Relaxed structures from a DFT study of Sc on C's site at the coherent twin boundary on (111) in C (Fd-3m)

They can include metastable forms and reference structures, such as a clean host or a free molecule. Learned potentials proposed many of the starting structures, and made any amorphous part.

A guest at one site (C431Sc, charge -1), relaxed in r2SCAN:
432
Lattice="7.5515 -4.3599 0 0 8.7197 0 0 0 37.0507" pbc="T T T"
C 3.768 -2.175 1.476
C 6.29 -2.18 1.486
C 0 0 1.497
C 2.52 0.002 1.486
C 5.035 0 1.489
C 1.262 2.18 1.486
C 3.785 2.185 1.476
C 6.294 2.176 1.486
C 0 4.35 1.477
C 2.517 4.36 1.489
C 5.032 4.362 1.486
C 1.258 6.536 1.486
C 5.017 -2.897 1.982
C 1.26 -0.728 2.008
C 3.774 -0.724 2.001
C 6.292 -0.73 2.001
C 0 1.454 2.008
C 2.535 1.463 1.982
C 5.038 1.454 2.001
C 1.26 3.63 2.001
C 3.778 3.636 2.001
C 6.292 3.632 2.008
C 0 5.792 1.982
C 2.514 5.814 2.001
C 5.01 -2.893 3.504
C 3.776 -0.722 3.546
C 6.289 -0.73 3.546
C 2.542 1.467 3.504
C 5.039 1.451 3.546
C 1.263 3.63 3.546
C 3.776 3.638 3.546
C 0 5.784 3.504
C 2.513 5.811 3.546
C 1.266 -0.731 3.553
C 0 1.461 3.553
C 6.286 3.629 3.553
C 6.242 -3.604 4.038
C 1.31 0.756 4.038
C 0 7.208 4.038
C 2.518 -1.454 4.065
C 5.024 -1.445 4.057
C 3.789 0.731 4.057
C 6.291 0.713 4.057
C 0 2.907 4.065
C 2.528 2.915 4.057
C 5.034 2.906 4.065
C 1.261 5.073 4.057
C 3.764 5.091 4.057
C 6.003 -3.466 5.493
C 1.549 0.894 5.492
C 0 6.931 5.493
C 2.512 -1.451 5.611
C 5.008 -1.417 5.622
C 3.822 0.731 5.622
C 6.275 0.685 5.622
C 0 2.9 5.611
C 2.544 2.943 5.622
C 5.04 2.909 5.611
C 1.277 5.044 5.622
C 3.731 5.091 5.622
C 3.76 -2.171 6.134
C 6.244 -2.15 6.116
Sc 0.001 0 6.1
C 2.568 0.027 6.116
C 5.035 0 6.13
C 6.291 2.122 6.116
C 1.308 2.21 6.116
C 3.792 2.189 6.134
C 0 4.341 6.134
C 2.517 4.36 6.13
C 4.984 4.387 6.116
C 1.261 6.482 6.116
C 3.767 -2.175 7.685
C 6.285 -2.185 7.689
C 2.517 0.009 7.689
C 5.035 0 7.684
C 1.267 2.174 7.689
C 3.785 2.185 7.685
C 6.302 2.175 7.689
C 0 4.349 7.685
C 2.517 4.36 7.684
C 5.035 4.369 7.689
C 1.25 6.535 7.689
C 0 0 7.996
C 5.03 -2.904 8.207
C 3.773 -0.722 8.204
C 6.291 -0.732 8.204
C 2.522 1.456 8.207
C 5.04 1.453 8.205
C 1.261 3.628 8.204
C 3.779 3.638 8.204
C 0 5.807 8.207
C 2.512 5.813 8.205
C 1.259 -0.727 8.264
C 0 1.453 8.264
C 6.293 3.633 8.264
C 5.036 -2.908 9.781
C 1.284 -0.742 9.824
C 3.779 -0.727 9.779
C 6.292 -0.725 9.779
C 0 1.482 9.824
C 2.516 1.452 9.781
C 5.033 1.451 9.779
C 1.26 3.635 9.779
C 3.773 3.633 9.779
C 6.268 3.618 9.824
C 0 5.814 9.781
C 2.519 5.811 9.779
C 3.778 -2.181 10.296
C 6.29 -2.172 10.312
C 0 0 10.329
C 2.526 -0.002 10.312
C 5.035 0 10.295
C 1.262 2.188 10.312
C 3.774 2.179 10.296
C 6.287 2.173 10.312
C 0 4.361 10.296
C 2.517 4.36 10.295
C 5.026 4.358 10.312
C 1.265 6.533 10.312
C 3.776 -2.18 11.84
C 6.288 -2.176 11.847
C 2.524 0.002 11.847
C 5.035 0 11.84
C 1.264 2.184 11.847
C 3.776 2.18 11.84
C 6.292 2.173 11.847
C 0 4.359 11.84
C 2.517 4.36 11.84
C 5.028 4.362 11.847
C 1.26 6.533 11.847
C 0 0 11.854
C 6.29 -3.632 12.36
C 2.519 -1.454 12.356
C 5.032 -1.452 12.357
C 1.262 0.728 12.36
C 3.778 0.727 12.357
C 6.293 0.724 12.357
C 0 2.908 12.356
C 2.52 2.908 12.357
C 5.033 2.905 12.356
C 1.259 5.083 12.357
C 3.774 5.087 12.357
C 0 7.263 12.36
C 6.292 -3.633 13.896
C 2.518 -1.454 13.895
C 5.033 -1.453 13.896
C 1.26 0.727 13.896
C 3.778 0.727 13.896
C 6.293 0.724 13.896
C 0 2.907 13.895
C 2.519 2.907 13.896
C 5.034 2.906 13.895
C 1.259 5.084 13.896
C 3.774 5.087 13.896
C 0 7.264 13.896
C 5.033 -2.906 14.409
C 1.259 -0.727 14.408
C 3.776 -0.726 14.409
C 6.293 -0.727 14.409
C 0 1.453 14.408
C 2.519 1.454 14.409
C 5.035 1.453 14.409
C 1.259 3.632 14.409
C 3.776 3.633 14.409
C 6.293 3.633 14.408
C 0 5.811 14.409
C 2.517 5.813 14.409
C 5.034 -2.907 15.947
C 1.259 -0.727 15.946
C 3.776 -0.727 15.947
C 6.293 -0.727 15.947
C 0 1.453 15.946
C 2.518 1.453 15.947
C 5.035 1.453 15.947
C 1.259 3.632 15.947
C 3.776 3.633 15.947
C 6.293 3.633 15.946
C 0 5.812 15.947
C 2.517 5.813 15.947
C 3.776 -2.18 16.46
C 6.293 -2.18 16.46
C 0 0 16.459
C 2.517 0 16.46
C 5.035 0 16.46
C 1.259 2.18 16.46
C 3.776 2.18 16.46
C 6.293 2.179 16.46
C 0 4.359 16.46
C 2.517 4.36 16.46
C 5.035 4.36 16.46
C 1.259 6.539 16.46
C 3.776 -2.18 17.998
C 6.293 -2.18 17.998
C 0 0 17.997
C 2.517 0 17.998
C 5.035 0 17.998
C 1.259 2.18 17.998
C 3.776 2.18 17.998
C 6.293 2.18 17.998
C 0 4.359 17.998
C 2.517 4.36 17.998
C 5.035 4.36 17.998
C 1.259 6.539 17.998
C 6.293 -3.634 18.51
C 2.517 -1.454 18.511
C 5.035 -1.454 18.511
C 1.259 0.726 18.51
C 3.776 0.726 18.511
C 6.293 0.726 18.511
C 0 2.906 18.511
C 2.517 2.906 18.511
C 5.035 2.906 18.511
C 1.259 5.086 18.511
C 3.776 5.086 18.511
C 0 7.266 18.51
C 6.293 -3.634 20.049
C 2.517 -1.454 20.049
C 5.035 -1.454 20.049
C 1.259 0.726 20.049
C 3.776 0.726 20.049
C 6.293 0.726 20.049
C 0 2.906 20.049
C 2.517 2.906 20.049
C 5.035 2.906 20.049
C 1.259 5.086 20.049
C 3.776 5.086 20.049
C 0 7.266 20.049
C 5.035 -2.907 20.561
C 1.259 -0.727 20.561
C 3.776 -0.727 20.561
C 6.293 -0.727 20.561
C 0 1.453 20.561
C 2.517 1.453 20.561
C 5.035 1.453 20.561
C 1.259 3.633 20.561
C 3.776 3.633 20.561
C 6.293 3.633 20.561
C 0 5.813 20.561
C 2.517 5.813 20.561
C 5.035 -2.907 22.099
C 1.259 -0.727 22.099
C 3.776 -0.727 22.099
C 6.293 -0.727 22.099
C 0 1.453 22.099
C 2.517 1.453 22.099
C 5.035 1.453 22.099
C 1.259 3.633 22.099
C 3.776 3.633 22.099
C 6.293 3.633 22.099
C 0 5.813 22.099
C 2.517 5.813 22.099
C 3.776 -2.18 22.612
C 6.293 -2.18 22.612
C 0 0 22.612
C 2.517 0 22.612
C 5.035 0 22.612
C 1.259 2.18 22.612
C 3.776 2.18 22.612
C 6.293 2.18 22.612
C 0 4.36 22.612
C 2.517 4.36 22.612
C 5.035 4.36 22.612
C 1.259 6.539 22.612
C 3.776 -2.18 24.15
C 6.293 -2.18 24.15
C 0 0 24.15
C 2.517 0 24.15
C 5.035 0 24.15
C 1.259 2.18 24.15
C 3.776 2.18 24.15
C 6.293 2.18 24.15
C 0 4.36 24.15
C 2.517 4.36 24.15
C 5.035 4.36 24.15
C 1.259 6.539 24.15
C 6.293 -3.634 24.663
C 2.517 -1.454 24.663
C 5.035 -1.454 24.663
C 1.259 0.726 24.663
C 3.776 0.726 24.663
C 6.293 0.726 24.663
C 0 2.906 24.663
C 2.517 2.906 24.663
C 5.035 2.906 24.663
C 1.259 5.086 24.663
C 3.776 5.086 24.663
C 0 7.266 24.663
C 6.293 -3.634 26.2
C 2.517 -1.454 26.2
C 5.035 -1.454 26.2
C 1.259 0.726 26.2
C 3.776 0.726 26.2
C 6.293 0.726 26.2
C 0 2.906 26.2
C 2.517 2.906 26.2
C 5.035 2.906 26.2
C 1.259 5.086 26.2
C 3.776 5.086 26.2
C 0 7.266 26.2
C 5.035 -2.907 26.716
C 1.259 -0.727 26.716
C 3.776 -0.727 26.716
C 6.293 -0.727 26.716
C 0 1.453 26.716
C 2.517 1.453 26.716
C 5.035 1.453 26.716
C 1.259 3.633 26.716
C 3.776 3.633 26.716
C 6.293 3.633 26.716
C 0 5.813 26.716
C 2.517 5.813 26.716
C 5.035 -2.907 28.278
C 1.259 -0.727 28.279
C 3.776 -0.727 28.279
C 6.293 -0.727 28.279
C 0 1.453 28.279
C 2.517 1.453 28.278
C 5.035 1.453 28.279
C 1.259 3.633 28.279
C 3.776 3.633 28.279
C 6.293 3.633 28.279
C 0 5.813 28.278
C 2.517 5.813 28.279
C 6.293 -3.634 28.795
C 2.517 -1.454 28.795
C 5.035 -1.454 28.795
C 1.259 0.726 28.795
C 3.776 0.726 28.795
C 6.293 0.726 28.795
C 0 2.906 28.795
C 2.517 2.906 28.795
C 5.035 2.906 28.795
C 1.259 5.086 28.795
C 3.776 5.086 28.795
C 0 7.266 28.795
C 6.293 -3.634 30.332
C 2.517 -1.454 30.332
C 5.035 -1.454 30.332
C 1.259 0.726 30.332
C 3.776 0.726 30.332
C 6.293 0.726 30.332
C 0 2.906 30.332
C 2.517 2.906 30.332
C 5.035 2.906 30.332
C 1.259 5.086 30.332
C 3.776 5.086 30.332
C 0 7.266 30.332
C 3.776 -2.18 30.845
C 6.293 -2.18 30.845
C 0 0 30.844
C 2.517 0 30.845
C 5.035 0 30.845
C 1.259 2.18 30.845
C 3.776 2.18 30.845
C 6.293 2.18 30.845
C 0 4.36 30.845
C 2.517 4.36 30.845
C 5.035 4.36 30.845
C 1.259 6.539 30.845
C 3.776 -2.18 32.383
C 6.293 -2.18 32.383
C 0 0 32.382
C 2.517 0 32.383
C 5.035 0 32.382
C 1.259 2.179 32.383
C 3.776 2.18 32.383
C 6.293 2.18 32.383
C 0 4.36 32.383
C 2.517 4.36 32.382
C 5.035 4.36 32.383
C 1.259 6.54 32.383
C 5.035 -2.907 32.896
C 1.258 -0.727 32.895
C 3.776 -0.727 32.895
C 6.293 -0.727 32.895
C 0 1.453 32.895
C 2.517 1.453 32.896
C 5.035 1.453 32.895
C 1.259 3.633 32.895
C 3.776 3.633 32.895
C 6.294 3.633 32.895
C 0 5.813 32.896
C 2.517 5.813 32.895
C 5.035 -2.907 34.434
C 1.258 -0.727 34.433
C 3.776 -0.727 34.433
C 6.293 -0.727 34.433
C 0 1.452 34.433
C 2.517 1.453 34.435
C 5.035 1.453 34.433
C 1.259 3.633 34.433
C 3.776 3.633 34.433
C 6.294 3.633 34.433
C 0 5.813 34.434
C 2.517 5.813 34.433
C 6.294 -3.634 34.948
C 2.516 -1.453 34.945
C 5.034 -1.453 34.947
C 1.258 0.726 34.948
C 3.776 0.726 34.947
C 6.293 0.726 34.947
C 0 2.905 34.945
C 2.518 2.907 34.947
C 5.036 2.907 34.945
C 1.259 5.086 34.947
C 3.776 5.086 34.947
C 0 7.267 34.948
C 6.293 -3.634 36.487
C 2.515 -1.452 36.481
C 5.034 -1.453 36.485
C 1.259 0.726 36.487
C 3.777 0.727 36.485
C 6.293 0.725 36.485
C 0 2.904 36.481
C 2.519 2.907 36.485
C 5.037 2.907 36.481
C 1.259 5.085 36.485
C 3.775 5.087 36.485
C 0 7.266 36.487
C 3.771 -2.177 36.993
C 6.293 -2.18 36.998
C 0 0 37.004
C 2.517 0 36.998
C 5.035 0 36.999
C 1.259 2.18 36.998
C 3.782 2.183 36.993
C 6.293 2.18 36.998
C 0 4.353 36.993
C 2.517 4.36 36.999
C 5.035 4.36 36.998
C 1.259 6.54 36.998

A guest at one site (C431Sc, charge -1), relaxed in r2SCAN:
432
Lattice="7.5515 -4.3599 0 0 8.7197 0 0 0 37.0507" pbc="T T T"
Sc 0.001 0 1.449
C 3.791 -2.188 1.519
C 6.293 -2.129 1.538
C 2.562 -0.026 1.538
C 5.035 0 1.521
C 1.259 2.231 1.538
C 3.762 2.171 1.519
C 6.249 2.154 1.538
C 4.99 4.334 1.538
C 0.001 4.376 1.519
C 2.518 4.36 1.521
C 1.304 6.514 1.538
C 5.04 -2.91 2.042
C 3.818 -0.731 2.03
C 6.276 -0.689 2.03
C 5.01 1.419 2.03
C 2.513 1.45 2.042
C 3.735 3.629 2.03
C 1.276 3.671 2.03
C 0.001 5.819 2.042
C 2.542 5.779 2.03
C 1.526 -0.881 2.162
C 0 1.761 2.162
C 6.027 3.479 2.162
C 5.035 -2.907 3.588
C 1.304 -0.753 3.617
C 3.787 -0.731 3.595
C 6.292 -0.715 3.595
C 5.025 1.446 3.595
C 0 1.505 3.617
C 2.517 1.453 3.588
C 1.261 3.645 3.595
C 3.765 3.629 3.595
C 6.249 3.607 3.617
C 0.001 5.813 3.588
C 2.527 5.806 3.595
C 6.288 -3.63 4.103
C 2.54 -1.466 4.147
C 5.039 -1.452 4.106
C 1.265 0.73 4.103
C 3.776 0.722 4.106
C 6.29 0.729 4.106
C 0.001 2.932 4.147
C 2.513 2.908 4.106
C 5.012 2.893 4.147
C 1.263 5.089 4.106
C 3.777 5.082 4.106
C 0.001 7.26 4.103
C 6.292 -3.632 5.646
C 1.261 0.727 5.646
C 0.001 7.265 5.646
C 2.535 -1.463 5.67
C 5.038 -1.454 5.651
C 3.774 0.724 5.651
C 6.292 0.73 5.651
C 0.001 2.926 5.67
C 2.514 2.906 5.651
C 5.018 2.897 5.669
C 1.26 5.09 5.651
C 3.779 5.084 5.651
C 3.784 -2.185 6.175
C 6.294 -2.177 6.166
C 0.001 0 6.157
C 2.52 -0.003 6.166
C 5.035 0 6.163
C 1.258 2.183 6.166
C 3.768 2.175 6.175
C 6.29 2.179 6.166
C 0.001 4.369 6.175
C 2.518 4.36 6.163
C 5.032 4.357 6.166
C 1.262 6.539 6.166
C 3.782 -2.183 7.708
C 6.293 -2.18 7.704
C 0.001 0 7.698
C 2.518 0 7.704
C 5.035 0 7.703
C 1.259 2.18 7.704
C 3.771 2.177 7.708
C 6.293 2.18 7.704
C 0.001 4.366 7.708
C 2.518 4.36 7.703
C 5.035 4.36 7.704
C 1.259 6.54 7.704
C 5.037 -2.908 8.224
C 1.259 -0.727 8.218
C 3.777 -0.728 8.22
C 6.294 -0.725 8.22
C 0.001 1.453 8.218
C 2.516 1.452 8.224
C 5.034 1.453 8.22
C 1.259 3.634 8.22
C 3.775 3.632 8.22
C 6.293 3.633 8.218
C 0.001 5.815 8.224
C 2.519 5.812 8.22
C 5.036 -2.907 9.784
C 1.259 -0.727 9.781
C 3.777 -0.727 9.783
C 6.293 -0.727 9.783
C 0.001 1.453 9.781
C 2.517 1.453 9.784
C 5.035 1.453 9.783
C 1.259 3.633 9.783
C 3.776 3.633 9.783
C 6.294 3.633 9.781
C 0.001 5.814 9.784
C 2.518 5.813 9.783
C 3.777 -2.18 10.299
C 6.294 -2.18 10.299
C 0.001 0 10.298
C 2.517 -0.001 10.299
C 5.035 0 10.299
C 1.259 2.18 10.299
C 3.776 2.18 10.299
C 6.293 2.18 10.299
C 0.001 4.36 10.299
C 2.518 4.36 10.299
C 5.035 4.359 10.299
C 1.259 6.54 10.299
C 3.776 -2.18 11.835
C 6.294 -2.18 11.835
C 0.001 0 11.835
C 2.518 0 11.835
C 5.035 0 11.835
C 1.259 2.18 11.835
C 3.776 2.18 11.835
C 6.293 2.18 11.835
C 0.001 4.36 11.835
C 2.518 4.36 11.835
C 5.035 4.359 11.835
C 1.259 6.54 11.835
C 6.294 -3.633 12.348
C 2.518 -1.453 12.349
C 5.035 -1.453 12.348
C 1.259 0.726 12.348
C 3.776 0.726 12.348
C 6.293 0.727 12.348
C 0.001 2.906 12.349
C 2.518 2.906 12.348
C 5.035 2.906 12.349
C 1.259 5.086 12.348
C 3.776 5.086 12.348
C 0.001 7.266 12.348
C 6.294 -3.633 13.886
C 2.518 -1.453 13.886
C 5.035 -1.453 13.886
C 1.259 0.726 13.886
C 3.776 0.726 13.886
C 6.293 0.727 13.886
C 0.001 2.906 13.886
C 2.518 2.906 13.886
C 5.035 2.906 13.886
C 1.259 5.086 13.886
C 3.776 5.086 13.886
C 0.001 7.266 13.886
C 5.035 -2.907 14.399
C 1.259 -0.727 14.399
C 3.776 -0.727 14.399
C 6.293 -0.727 14.399
C 0.001 1.453 14.399
C 2.518 1.453 14.399
C 5.035 1.453 14.399
C 1.259 3.633 14.399
C 3.776 3.633 14.399
C 6.293 3.633 14.399
C 0.001 5.813 14.399
C 2.518 5.813 14.399
C 5.035 -2.907 15.937
C 1.259 -0.727 15.937
C 3.776 -0.727 15.937
C 6.293 -0.727 15.937
C 0.001 1.453 15.937
C 2.518 1.453 15.937
C 5.035 1.453 15.937
C 1.259 3.633 15.937
C 3.776 3.633 15.937
C 6.293 3.633 15.937
C 0.001 5.813 15.937
C 2.518 5.813 15.937
C 3.776 -2.18 16.449
C 6.293 -2.18 16.449
C 0.001 0 16.449
C 2.518 0 16.449
C 5.035 0 16.449
C 1.259 2.18 16.449
C 3.776 2.18 16.449
C 6.293 2.18 16.449
C 0.001 4.36 16.449
C 2.518 4.36 16.449
C 5.035 4.36 16.449
C 1.259 6.54 16.449
C 3.776 -2.18 17.987
C 6.293 -2.18 17.987
C 0.001 0 17.987
C 2.518 0 17.987
C 5.035 0 17.987
C 1.259 2.18 17.987
C 3.776 2.18 17.987
C 6.293 2.18 17.987
C 0.001 4.36 17.987
C 2.518 4.36 17.987
C 5.035 4.36 17.987
C 1.259 6.54 17.987
C 6.293 -3.633 18.5
C 2.518 -1.453 18.5
C 5.035 -1.453 18.5
C 1.259 0.726 18.5
C 3.776 0.726 18.5
C 6.293 0.726 18.5
C 0.001 2.906 18.5
C 2.518 2.906 18.5
C 5.035 2.906 18.5
C 1.259 5.086 18.5
C 3.776 5.086 18.5
C 0.001 7.266 18.5
C 6.293 -3.633 20.038
C 2.518 -1.453 20.038
C 5.035 -1.453 20.038
C 1.259 0.726 20.038
C 3.776 0.726 20.038
C 6.293 0.726 20.038
C 0.001 2.906 20.038
C 2.518 2.906 20.038
C 5.035 2.906 20.038
C 1.259 5.086 20.038
C 3.776 5.086 20.038
C 0.001 7.266 20.038
C 5.035 -2.907 20.55
C 1.259 -0.727 20.55
C 3.776 -0.727 20.55
C 6.293 -0.727 20.55
C 0.001 1.453 20.55
C 2.518 1.453 20.55
C 5.035 1.453 20.55
C 1.259 3.633 20.55
C 3.776 3.633 20.55
C 6.293 3.633 20.55
C 0.001 5.813 20.55
C 2.518 5.813 20.55
C 5.035 -2.907 22.088
C 1.259 -0.727 22.088
C 3.776 -0.727 22.088
C 6.293 -0.727 22.088
C 0.001 1.453 22.088
C 2.518 1.453 22.088
C 5.035 1.453 22.088
C 1.259 3.633 22.088
C 3.776 3.633 22.088
C 6.293 3.633 22.088
C 0.001 5.813 22.088
C 2.518 5.813 22.088
C 3.776 -2.18 22.601
C 6.293 -2.18 22.601
C 0.001 0 22.601
C 2.518 0 22.601
C 5.035 0 22.601
C 1.259 2.18 22.601
C 3.776 2.18 22.601
C 6.293 2.18 22.601
C 0.001 4.36 22.601
C 2.518 4.36 22.601
C 5.035 4.36 22.601
C 1.259 6.54 22.601
C 3.776 -2.18 24.138
C 6.293 -2.18 24.138
C 0.001 0 24.139
C 2.518 0 24.138
C 5.035 0 24.138
C 1.259 2.18 24.138
C 3.776 2.18 24.138
C 6.293 2.18 24.138
C 0.001 4.36 24.138
C 2.518 4.36 24.138
C 5.035 4.36 24.138
C 1.259 6.54 24.138
C 6.293 -3.633 24.651
C 2.518 -1.453 24.651
C 5.035 -1.453 24.651
C 1.259 0.726 24.651
C 3.776 0.726 24.651
C 6.293 0.726 24.651
C 0.001 2.906 24.651
C 2.518 2.906 24.651
C 5.035 2.906 24.651
C 1.259 5.086 24.651
C 3.776 5.086 24.651
C 0.001 7.266 24.651
C 6.293 -3.633 26.188
C 2.518 -1.453 26.188
C 5.035 -1.453 26.188
C 1.259 0.726 26.188
C 3.776 0.727 26.188
C 6.293 0.726 26.188
C 0.001 2.906 26.188
C 2.518 2.906 26.188
C 5.035 2.906 26.188
C 1.259 5.086 26.188
C 3.776 5.086 26.188
C 0.001 7.266 26.188
C 5.035 -2.907 26.704
C 1.259 -0.727 26.704
C 3.776 -0.727 26.704
C 6.293 -0.727 26.704
C 0.001 1.453 26.704
C 2.518 1.453 26.704
C 5.035 1.453 26.704
C 1.259 3.633 26.704
C 3.776 3.633 26.704
C 6.294 3.633 26.704
C 0.001 5.813 26.704
C 2.518 5.813 26.704
C 5.035 -2.907 28.267
C 1.259 -0.727 28.266
C 3.776 -0.727 28.266
C 6.293 -0.727 28.266
C 0 1.453 28.266
C 2.518 1.453 28.267
C 5.035 1.453 28.266
C 1.259 3.633 28.266
C 3.776 3.633 28.266
C 6.294 3.633 28.266
C 0 5.813 28.267
C 2.517 5.813 28.266
C 6.293 -3.633 28.783
C 2.517 -1.453 28.782
C 5.034 -1.453 28.783
C 1.259 0.726 28.783
C 3.777 0.727 28.783
C 6.293 0.726 28.783
C 0 2.906 28.782
C 2.518 2.907 28.783
C 5.035 2.907 28.782
C 1.259 5.086 28.783
C 3.776 5.087 28.783
C 0 7.266 28.783
C 6.293 -3.633 30.321
C 2.517 -1.453 30.318
C 5.034 -1.453 30.319
C 1.26 0.727 30.321
C 3.777 0.727 30.319
C 6.293 0.725 30.319
C 0 2.905 30.318
C 2.519 2.907 30.319
C 5.036 2.907 30.318
C 1.259 5.085 30.319
C 3.775 5.087 30.319
C 0 7.266 30.321
C 3.773 -2.178 30.831
C 6.292 -2.179 30.832
C 0 0 30.834
C 2.519 0 30.832
C 5.035 0 30.834
C 1.26 2.181 30.832
C 3.779 2.182 30.831
C 6.293 2.178 30.832
C 0 4.356 30.831
C 2.518 4.36 30.834
C 5.033 4.36 30.832
C 1.26 6.538 30.832
C 3.772 -2.178 32.367
C 6.291 -2.178 32.369
C 0 0 32.373
C 2.521 0.001 32.369
C 5.035 0 32.375
C 1.262 2.182 32.369
C 3.781 2.182 32.367
C 6.293 2.176 32.369
C 0 4.355 32.367
C 2.518 4.36 32.375
C 5.032 4.361 32.369
C 1.26 6.536 32.369
C 5.024 -2.901 32.875
C 1.263 -0.729 32.882
C 3.776 -0.726 32.888
C 6.293 -0.727 32.888
C 0 1.458 32.882
C 2.528 1.459 32.875
C 5.036 1.453 32.888
C 1.26 3.633 32.888
C 3.776 3.634 32.888
C 6.29 3.631 32.882
C 0 5.801 32.875
C 2.517 5.813 32.888
C 5.02 -2.898 34.405
C 1.267 -0.732 34.415
C 3.777 -0.726 34.433
C 6.292 -0.727 34.433
C 0 1.462 34.415
C 2.533 1.462 34.405
C 5.035 1.452 34.433
C 1.26 3.633 34.433
C 3.775 3.634 34.433
C 6.285 3.628 34.415
C 0 5.796 34.405
C 2.517 5.812 34.433
C 6.261 -3.614 34.902
C 2.521 -1.455 34.946
C 5.033 -1.453 34.945
C 1.292 0.745 34.902
C 3.778 0.727 34.945
C 6.293 0.725 34.945
C 0 2.91 34.946
C 2.519 2.907 34.945
C 5.032 2.905 34.946
C 1.259 5.085 34.945
C 3.775 5.087 34.945
C 0 7.228 34.902
C 6.285 -3.629 36.423
C 1.267 0.731 36.423
C 0 7.257 36.423
C 2.522 -1.456 36.498
C 5.039 -1.455 36.498
C 3.773 0.724 36.498
C 6.293 0.731 36.498
C 0 2.912 36.498
C 2.513 2.905 36.498
C 5.03 2.904 36.498
C 1.26 5.091 36.498
C 3.78 5.084 36.498
C 0 0 36.615
C 3.784 -2.185 37.016
C 6.302 -2.177 37.011
C 2.516 -0.009 37.011
C 5.035 0 37.015
C 1.25 2.183 37.011
C 3.768 2.175 37.016
C 6.286 2.186 37.011
C 0 4.369 37.016
C 2.518 4.36 37.015
C 5.036 4.351 37.011
C 1.266 6.546 37.011
